Relaxed structures from a DFT study of Zn on Ga's site next to interstitial H in InGaZnO4 (P2/m)

They can include metastable forms and reference structures, such as a clean host or a free molecule. Learned potentials proposed many of the starting structures, and made any amorphous part.

A periodic cell (Ga23HIn24O96Zn25, charge +1, net moment 1 μB), relaxed in HSEsol:
169
Lattice="-9.4319 3.2695 -8.5301 -1.9852 -9.8084 8.5301 -7.6937 6.5389 8.5301" pbc="T T T"
O -11.362 4.88 -5.389
O -8.565 3.263 -5.279
In -10.433 0.005 -4.251
In -7.576 1.63 -4.253
In -10.436 3.258 -4.222
O -6.578 -0.003 -3.266
O -12.312 3.308 -3.206
O -9.481 -1.634 -3.142
O -9.467 1.634 -3.13
Zn -6.637 -0.002 -1.302
Zn -6.653 3.274 -1.301
Zn -12.341 6.54 -1.314
Ga -9.478 -1.628 -1.215
Zn -12.343 -0.009 -1.244
Ga -9.473 1.633 -1.203
Ga -3.795 1.623 -1.224
Zn -12.342 3.282 -1.241
Ga -9.482 4.907 -1.219
Ga -15.184 8.158 -1.225
O -10.388 -3.263 -1.013
O -4.654 -0.055 -0.961
O -10.38 0.001 -1.011
O -10.377 3.272 -1.011
O -7.642 -1.633 -0.905
O -13.371 1.638 -0.928
O -7.635 1.632 -0.906
O -13.357 4.923 -0.893
O -9.466 -4.901 0.902
O -9.472 -1.633 0.924
O -0.956 0.107 0.876
O -9.474 1.632 0.917
O -3.764 1.656 0.903
O -15.18 4.89 0.913
O -9.473 4.907 0.935
O -15.183 8.169 0.907
O -12.445 -3.253 1.013
O -6.745 -3.275 1.026
O -12.443 0.003 1.015
O -6.754 0.013 1.042
O -12.443 3.263 1.028
O -6.745 3.277 1.046
O -12.433 6.544 1.064
Ga -7.638 -4.91 1.224
Zn -1.774 -1.67 1.223
Ga -13.36 -1.624 1.224
Ga -7.642 -1.633 1.229
O -3.815 -1.631 1.226
Ga -13.356 1.632 1.221
Ga -7.651 1.648 1.244
Ga -13.349 4.907 1.206
Zn -10.441 -6.532 1.309
Zn -4.821 -3.353 1.312
Zn -10.483 -3.266 1.294
Zn -10.481 0.001 1.316
Zn -4.832 0.085 1.303
Zn -10.477 3.267 1.296
Zn -16.171 6.519 1.317
H -3.665 -1.613 2.181
O -7.649 -4.906 3.15
O -13.351 -1.638 3.149
O -13.365 1.618 3.143
O -13.367 4.9 3.133
O -13.366 8.191 3.143
O -7.64 -1.638 3.153
O -1.963 -1.621 3.232
O -7.647 1.644 3.172
O -7.646 4.915 3.184
O -10.531 -3.275 3.259
O -4.8 -3.242 3.305
O -10.532 0.005 3.281
O -4.795 -0.029 3.296
O -16.233 3.267 3.282
O -10.514 3.254 3.262
O -4.826 3.26 3.279
O -16.232 6.543 3.282
O -10.485 6.548 3.283
In -12.424 3.251 4.199
In -9.545 4.888 4.249
In -12.422 6.551 4.187
In -6.712 -6.535 4.275
In -9.564 -4.903 4.259
In -3.852 -4.9 4.277
In -12.409 -3.272 4.265
In -6.706 -3.271 4.267
In -15.263 -1.637 4.254
In -9.559 -1.637 4.262
In -12.413 -0.005 4.28
In -6.704 -0.002 4.265
In -15.267 1.634 4.279
In -9.561 1.632 4.297
In -3.854 1.63 4.274
In -6.706 3.264 4.304
In -15.266 4.903 4.28
In -3.861 -1.635 4.474
O -8.605 -6.537 5.256
O -2.881 -6.538 5.277
O -14.293 -3.273 5.251
O -8.595 -3.274 5.256
O -2.872 -3.3 5.319
O -14.3 -0.006 5.263
O -8.588 -0.01 5.26
O -14.277 3.269 5.268
O -8.602 3.278 5.295
O -11.488 4.906 5.282
O -5.786 -8.2 5.385
O -11.469 -4.907 5.378
O -5.771 -4.907 5.386
O -11.469 -1.641 5.38
O -5.794 -1.638 5.418
O -17.184 1.636 5.39
O -5.757 1.621 5.39
O -11.496 1.658 5.383
Ga -11.467 4.905 7.123
Zn -2.911 -6.518 7.239
Zn -8.636 -3.273 7.223
Zn -14.332 -0.002 7.229
Zn -8.633 -0.019 7.228
Zn -14.321 3.277 7.233
Ga -5.777 -4.908 7.314
Ga -11.469 -1.633 7.311
Ga -17.171 1.647 7.31
Ga -11.474 1.637 7.31
Ga -5.765 1.628 7.32
Zn -8.633 3.249 7.288
Zn -8.627 6.543 7.305
Ga -5.786 -1.638 7.351
O -6.679 -6.55 7.5
O -12.375 -3.271 7.509
O -6.685 -3.279 7.522
O -18.087 -0.005 7.505
O -12.378 0.002 7.5
O -6.682 0.002 7.524
O -6.654 3.268 7.478
O -3.935 -8.163 7.583
O -9.638 -4.904 7.623
O -3.947 -4.908 7.628
O -15.336 -1.64 7.624
O -9.64 -1.648 7.622
O -15.336 1.639 7.608
O -9.654 1.599 7.591
O -12.337 3.323 7.567
O -9.693 4.918 7.594
O -5.757 -1.638 9.446
O -5.762 -4.905 9.456
O -11.463 -1.635 9.451
O -11.457 1.617 9.451
O -8.642 3.154 9.483
O -8.73 -3.274 9.584
O -14.425 0.002 9.554
O -8.73 -0.031 9.59
Ga -15.329 -1.632 9.739
Ga -3.925 -8.129 9.769
Zn -6.778 -6.522 9.843
Ga -9.63 -4.9 9.768
Zn -12.461 -3.267 9.831
Zn -6.773 -3.27 9.838
Ga -9.636 -1.651 9.773
Zn -12.47 -0.013 9.845
Zn -6.771 0 9.841
Ga -9.616 1.609 9.762
O -9.651 -1.657 11.721
O -9.637 1.638 11.696
O -6.804 -3.265 11.806
O -12.517 -0.002 11.817
In -8.68 -3.269 12.816
In -11.551 -1.625 12.834
In -8.691 0.004 12.798
O -7.738 -4.897 13.913
O -10.585 -3.28 13.888

A periodic cell (Ga23HIn24O96Zn25), relaxed in HSEsol:
169
Lattice="-9.4319 3.2695 -8.5301 -1.9852 -9.8084 8.5301 -7.6937 6.5389 8.5301" pbc="T T T"
O -11.375 4.9 -5.373
O -8.542 3.264 -5.247
In -10.441 0.009 -4.261
In -10.441 3.258 -4.265
In -7.577 1.635 -4.243
O -6.578 -0.004 -3.265
O -12.309 3.303 -3.212
O -9.483 -1.631 -3.147
O -9.48 1.633 -3.132
Zn -6.628 -0.01 -1.3
Zn -12.34 3.28 -1.253
Zn -6.646 3.264 -1.29
Zn -12.346 6.546 -1.312
Ga -9.481 -1.636 -1.219
Zn -12.344 -0.015 -1.246
Ga -9.476 1.628 -1.211
Ga -3.781 1.619 -1.22
Ga -9.484 4.905 -1.224
Ga -15.185 8.177 -1.23
O -10.387 -3.267 -1.02
O -4.652 -0.06 -0.964
O -10.38 -0.005 -1.006
O -10.377 3.267 -1.002
O -7.645 -1.636 -0.907
O -13.368 1.636 -0.924
O -7.639 1.621 -0.911
O -13.356 4.92 -0.901
O -9.457 -4.896 0.909
O -9.471 -1.638 0.928
O -9.47 1.627 0.919
O -3.758 1.638 0.917
O -15.179 4.897 0.903
O -9.47 4.909 0.924
O -15.184 8.175 0.908
O -12.442 -3.258 1.032
O -6.739 -3.274 1.034
O -12.443 0 1.018
O -6.745 0.004 1.04
O -0.935 0.109 0.951
O -12.443 3.265 1.026
O -6.738 3.267 1.027
O -12.441 6.547 1.045
Ga -7.637 -4.907 1.229
Ga -13.355 -1.636 1.224
Ga -7.641 -1.637 1.231
O -3.795 -1.639 1.233
Zn -1.721 -1.637 1.161
Ga -13.354 1.631 1.215
Ga -7.645 1.639 1.238
Ga -13.349 4.91 1.198
Zn -10.455 -6.524 1.317
Zn -10.485 -3.274 1.299
Zn -4.811 -3.339 1.321
Zn -10.479 -0.004 1.312
Zn -4.814 0.063 1.317
Zn -10.473 3.267 1.287
Zn -16.166 6.528 1.319
H -3.515 -1.635 2.165
O -13.365 1.622 3.137
O -13.373 4.904 3.124
O -13.368 8.192 3.14
O -7.644 -4.909 3.158
O -13.351 -1.63 3.152
O -7.64 -1.64 3.158
O -1.99 -1.637 3.231
O -7.643 1.638 3.163
O -7.631 4.902 3.156
O -10.526 -3.274 3.27
O -4.806 -3.258 3.312
O -10.53 0.006 3.279
O -4.803 -0.026 3.307
O -16.23 3.277 3.269
O -10.512 3.26 3.252
O -4.822 3.26 3.271
O -16.232 6.546 3.287
O -10.509 6.55 3.255
In -12.422 3.259 4.19
In -9.536 4.904 4.236
In -12.422 6.553 4.184
In -6.707 -6.542 4.278
In -9.563 -4.909 4.274
In -3.85 -4.909 4.28
In -12.413 -3.274 4.262
In -6.706 -3.277 4.274
In -15.266 -1.633 4.25
In -9.559 -1.638 4.266
In -12.414 -0.001 4.278
In -6.703 -0.002 4.268
In -15.27 1.639 4.271
In -9.559 1.638 4.288
In -3.849 1.633 4.272
In -6.702 3.267 4.293
In -15.268 4.908 4.277
In -3.861 -1.639 4.457
O -8.589 -6.54 5.272
O -2.876 -6.539 5.267
O -14.297 -3.262 5.257
O -8.592 -3.274 5.264
O -2.878 -3.308 5.321
O -14.301 0.002 5.258
O -8.589 -0.008 5.259
O -14.276 3.274 5.259
O -8.597 3.274 5.275
O -11.492 4.905 5.272
O -5.789 -8.204 5.381
O -11.477 -4.909 5.382
O -5.769 -4.914 5.394
O -11.472 -1.637 5.38
O -5.793 -1.641 5.419
O -5.757 1.623 5.385
O -17.171 1.651 5.376
O -11.496 1.663 5.375
Ga -11.458 4.903 7.118
Zn -2.916 -6.535 7.235
Zn -8.632 -3.275 7.232
Zn -14.334 0.005 7.226
Zn -8.633 -0.011 7.229
Zn -14.319 3.278 7.226
Ga -5.772 -4.916 7.32
Ga -11.47 -1.629 7.31
Ga -5.783 -1.638 7.348
Ga -17.168 1.64 7.307
Ga -11.476 1.646 7.306
Ga -5.765 1.638 7.314
Zn -8.63 3.26 7.273
Zn -8.625 6.547 7.274
O -6.674 -6.555 7.512
O -12.375 -3.268 7.509
O -6.677 -3.282 7.522
O -18.058 0.003 7.463
O -12.378 0.009 7.492
O -6.677 0.005 7.515
O -6.649 3.278 7.462
O -3.945 -8.152 7.579
O -9.638 -4.909 7.617
O -3.941 -4.913 7.634
O -15.335 -1.631 7.62
O -9.639 -1.644 7.61
O -15.329 1.647 7.606
O -9.655 1.608 7.578
O -12.344 3.325 7.56
O -9.695 4.904 7.566
O -11.46 -1.628 9.437
O -5.757 -1.635 9.442
O -11.455 1.622 9.447
O -5.759 -4.906 9.46
O -8.632 3.155 9.483
O -8.728 -3.272 9.56
O -14.422 0.006 9.555
O -8.727 -0.02 9.564
Ga -15.336 -1.626 9.737
Ga -3.901 -8.166 9.754
Zn -6.764 -6.54 9.836
Ga -9.624 -4.906 9.758
Zn -12.464 -3.264 9.817
Zn -6.771 -3.272 9.836
Ga -9.631 -1.643 9.764
Zn -12.467 -0.008 9.847
Zn -6.77 0.008 9.831
Ga -9.613 1.621 9.755
O -9.635 -1.639 11.693
O -9.638 1.638 11.689
O -6.807 -3.26 11.8
O -12.514 -0.008 11.815
In -8.688 -3.265 12.817
In -11.543 -1.641 12.826
In -8.689 0.006 12.791
O -10.578 -3.28 13.808
O -7.729 -4.902 13.898
